Relaxed crystal structures

Na5CuO2Se (P4/mmm), relaxed in r2SCAN+rVV10:
{"group": "P4/mmm", "cell": {"a": 4.56, "c": 8.138}, "sites": [["Na", "1a", 0, 0, 0], ["Na", "4i", 0, 0.5, 0.2465], ["Cu", "1b", 0, 0, 0.5], ["O", "2g", 0, 0, 0.2812], ["Se", "1c", 0.5, 0.5, 0]]}

LiCuO (I4/mmm), relaxed in r2SCAN+rVV10:
{"group": "I4/mmm", "cell": {"a": 8.365, "c": 3.801}, "sites": [["Li", "8j", 0.1483, 0.5, 0], ["Cu", "8h", 0.1591, 0.1591, 0], ["O", "8i", 0.3101, 0, 0]]}

KCu3O2 (P-3m1), relaxed in r2SCAN+rVV10:
{"group": "P-3m1", "cell": {"a": 5.007, "c": 4.793}, "sites": [["K", "1b", 0, 0, 0.5], ["Cu", "3e", 0.5, 0, 0], ["O", "2d", "1/3", "2/3", 0.2356]]}

LiCuO (P42/ncm), relaxed in r2SCAN+rVV10:
{"group": "P4_2/ncm", "origin": 2, "cell": {"a": 3.545, "c": 9.413}, "sites": [["Li", "4b", 0.75, 0.25, 0.75], ["Cu", "4d", 0, 0, 0], ["O", "4e", 0.25, 0.25, 0.1505]]}

NaCuO (I4/mmm), relaxed in r2SCAN+rVV10:
{"group": "I4/mmm", "cell": {"a": 8.706, "c": 4.636}, "sites": [["Na", "8j", 0.1737, 0.5, 0], ["Cu", "8h", 0.1495, 0.1495, 0], ["O", "8i", 0.2957, 0, 0]]}

Na2Cu4OSe2 (I4/mmm), relaxed in r2SCAN+rVV10:
{"group": "I4/mmm", "cell": {"a": 3.846, "c": 19.628}, "sites": [["O", "2a", 0, 0, 0], ["Cu", "4c", 0, 0.5, 0], ["Cu", "4d", 0, 0.5, 0.25], ["Na", "4e", 0, 0, 0.1246], ["Se", "4e", 0, 0, 0.3313]]}
